Relaxed structures from a DFT study of the gas-phase ligand exchange Pt(MeCp)(CH3)3 + AlI3 → Pt(MeCp)(CH3)2I + Al(CH3)I2

They can include metastable forms and fragments. Learned potentials proposed many of the starting structures.

A free molecule (8 C, 13 H, 1 I and 1 Pt atoms, singlet), relaxed in ωB97X-D3(BJ):
23
pbc="F F F"
Pt 0.534 0.298 0.514
C 2.523 0.458 0.019
H 2.67 0.103 -1.012
H 2.876 1.493 0.103
H 3.1 -0.168 0.716
C 0.329 1.924 -0.721
H -0.697 2.305 -0.606
H 0.498 1.612 -1.763
H 1.032 2.725 -0.463
C -2.382 -0.094 -1.125
H -1.892 0.364 -1.996
H -3.1 -0.844 -1.494
H -2.945 0.686 -0.593
C -1.38 -0.743 -0.22
C -1.406 -0.777 1.19
H -2.156 -0.305 1.825
C -0.273 -1.554 1.656
H -0.026 -1.749 2.699
C 0.45 -1.992 0.533
H 1.364 -2.585 0.545
C -0.175 -1.428 -0.643
H 0.116 -1.615 -1.676
I 0.94 1.887 2.512

The products' complex (1 Al, 9 C, 16 H, 3 I and 1 Pt atoms, singlet), relaxed in ωB97X-D3(BJ):
30
pbc="F F F"
Pt 0.535 -0.81 -0.379
C 2.288 -1.899 -0.429
H 2.829 -1.645 -1.353
H 2.05 -2.973 -0.425
H 2.93 -1.676 0.432
C 0.504 -1.385 1.597
H 1.457 -1.177 2.099
H 0.291 -2.463 1.657
H -0.293 -0.807 2.086
C 1.265 4.567 1.583
H 1.678 4.201 2.537
H 2.102 4.896 0.945
H 0.644 5.452 1.801
C -2.631 -1.561 0.439
H -2.251 -2.401 1.038
H -3.606 -1.856 0.019
H -2.785 -0.695 1.098
C -1.69 -1.217 -0.671
C -1.446 0.061 -1.21
H -1.894 0.994 -0.874
C -0.511 -0.069 -2.316
H -0.141 0.763 -2.914
C -0.172 -1.423 -2.455
H 0.52 -1.848 -3.181
C -0.816 -2.146 -1.372
H -0.796 -3.226 -1.221
Al 0.205 3.2 0.704
I 1.966 1.27 0.259
I -0.658 3.767 -1.582
I -1.572 2.103 2.089

The reactants' complex (1 Al, 9 C, 16 H, 3 I and 1 Pt atoms, singlet), relaxed in ωB97X-D3(BJ):
30
pbc="F F F"
Pt 1.063 0.222 0.822
C 2.215 -1.402 1.262
H 1.626 -2.314 1.081
H 2.537 -1.389 2.312
H 3.102 -1.409 0.612
C -0.043 -0.181 2.499
H 0.17 0.568 3.274
H 0.194 -1.18 2.891
H -1.107 -0.128 2.237
C 2.343 1.285 2.007
H 2.143 2.355 1.866
H 2.214 1.019 3.064
H 3.375 1.065 1.704
C -3.101 0.548 -2.366
H -2.884 1.63 -2.376
H -4.078 0.404 -1.883
H -3.177 0.229 -3.417
C -2.029 -0.215 -1.646
C -2.127 -0.82 -0.42
H -3.014 -0.825 0.216
C -0.861 -1.441 -0.088
H -0.69 -2.099 0.763
C 0.038 -1.19 -1.11
H 0.999 -1.681 -1.264
C -0.637 -0.347 -2.124
H -0.464 -0.584 -3.184
Al 0.21 1.447 -1.903
I 2.654 1.019 -1.357
I -0.111 3.014 -3.785
I -0.561 2.401 0.312
